Relaxed structures: Fddd Ag2SO4(001) on Pn-3m Cu2O(111)

1 cell of Ag2SO4(001) on 1 of Cu2O(111), with [1-10] along [10-1]; the film is strained by +3.8% and +2.3% in the plane and −3.0% along its normal. The learned potential PET-MAD placed the film on the substrate, for up to three pairs of terminations. DFT then relaxed up to 6 Å on each side of the interface, with the rest of the substrate held and the rest of the film rigid, and the same atoms of each slab alone.

The interface (12 Ag, 36 Cu, 42 O and 6 S atoms), relaxed in r2SCAN+rVV10:
96
Lattice="5.996 0 0 -2.998 5.1927 0 0 0 53.76" pbc="T T F"
O 2.999 1.243 7.352
Cu 1.519 0.443 8.006
Cu 4.487 0.474 8.023
Cu 2.973 2.923 8.018
Cu 0.066 2.376 8.235
O 2.997 4.707 8.508
O -0.016 3.453 9.798
Cu 3.002 4.97 10.347
Cu -0.008 5.177 10.376
Cu -1.496 2.603 10.463
Cu 1.473 2.617 10.47
O 2.985 1.713 10.983
O 0 0 12.181
Cu 0 1.731 12.793
Cu 2.998 1.731 12.793
Cu -1.499 4.327 12.793
Cu 1.499 4.327 12.793
O 0 3.462 13.405
O 2.998 1.731 14.629
Cu 1.499 0.865 15.241
Cu 4.497 0.865 15.241
Cu 0 3.462 15.241
Cu 2.998 3.462 15.241
O 0 0 15.853
O 0 3.462 17.077
Cu 0 0 17.689
Cu 2.998 0 17.689
Cu -1.499 2.596 17.689
Cu 1.499 2.596 17.689
O 2.998 1.731 18.301
O 0 0 19.525
Cu 0 1.731 20.137
Cu 2.998 1.731 20.137
Cu -1.499 4.327 20.137
Cu 1.499 4.327 20.137
O 0 3.462 20.749
O 2.998 1.731 21.973
Cu 1.499 0.865 22.585
Cu 4.497 0.865 22.585
Cu 0 3.462 22.585
Cu 2.998 3.462 22.585
O 0 0 23.185
O -0.007 3.458 24.409
Cu 1.485 2.583 25.022
Cu 4.49 2.584 25.02
Cu -0.011 5.189 25.016
Cu 2.984 5.161 25.016
O 2.983 1.723 25.632
O 3.006 5.151 26.848
Cu 0.007 1.755 27.3
Cu -1.456 4.25 27.343
Cu 1.504 4.265 27.41
Cu 3.197 1.731 27.455
O 0.023 3.434 28.054
O 3.421 1.603 29.313
O 1.149 0.744 29.515
Ag 2.143 4.692 29.938
Ag -0.545 2.985 30.163
S 2.305 1.239 30.275
O 1.946 2.469 31.029
O 2.861 0.203 31.169
O 5.678 0.085 32.263
O -1.014 2.426 32.312
S -0.653 1.234 33.139
Ag 2.542 2.942 33.222
Ag -0.865 4.766 33.268
O 4.176 0.924 34.008
O 0.54 1.541 33.98
O 2.621 3.585 35.427
O -0.957 3.993 35.428
Ag 3.975 0.256 36.24
Ag 0.689 2.125 36.236
S -2.166 3.788 36.273
O 4.068 2.588 37.114
O -2.404 4.988 37.115
O 1.075 2.589 38.468
O 0.588 4.987 38.471
Ag 0.987 0.258 39.346
Ag 3.678 2.122 39.346
S 0.832 3.787 39.311
O -0.375 3.576 40.157
O 2.039 3.998 40.156
O 1.122 0.989 41.546
O 3.54 1.397 41.547
S 2.331 1.189 42.396
Ag -0.543 2.817 42.412
Ag 2.197 4.753 42.408
O 2.097 2.387 43.24
O -0.433 5.179 43.233
O -0.83 2.417 44.713
O 2.518 5.152 44.706
Ag 2.482 2.797 45.528
Ag -0.784 4.786 45.53
S -0.656 1.186 45.563
O 4.106 1.032 46.378
O 0.573 1.337 46.383

The strained slab of Fddd Ag2SO4(001) alone (12 Ag, 24 O and 6 S atoms), relaxed in r2SCAN+rVV10:
42
Lattice="5.996 0 0 -2.998 5.1927 0 0 0 30.72" pbc="T T F"
O 1.143 0.907 6.764
O 3.521 1.493 6.889
S 2.265 1.212 7.662
Ag 2.22 5.034 7.665
Ag -1.381 3.267 7.751
O 1.964 2.384 8.524
O -0.438 5.179 8.512
O -0.889 2.344 9.953
O 2.543 5.13 9.96
S 5.321 1.15 10.8
Ag 2.452 2.783 10.792
Ag -0.808 4.709 10.815
O 4.111 0.951 11.65
O 0.537 1.336 11.649
O 2.632 3.534 13.029
O -0.946 3.942 13.031
Ag 3.986 0.204 13.843
Ag 0.7 2.074 13.839
S -2.155 3.736 13.876
O 4.079 2.537 14.717
O -2.393 4.937 14.717
O 1.085 2.538 16.071
O 0.599 4.936 16.074
Ag 0.998 0.207 16.948
Ag 3.689 2.071 16.949
S 0.843 3.736 16.914
O -0.364 3.525 17.76
O 2.05 3.947 17.758
O 1.133 0.938 19.148
O 3.551 1.346 19.15
S 2.342 1.138 19.999
Ag -0.532 2.766 20.015
Ag 2.208 4.702 20.011
O 2.107 2.336 20.843
O -0.422 5.128 20.835
O -0.819 2.366 22.315
O 2.529 5.101 22.309
Ag 2.493 2.746 23.13
Ag -0.773 4.735 23.132
S -0.645 1.135 23.166
O 4.118 0.981 23.98
O 0.584 1.286 23.985
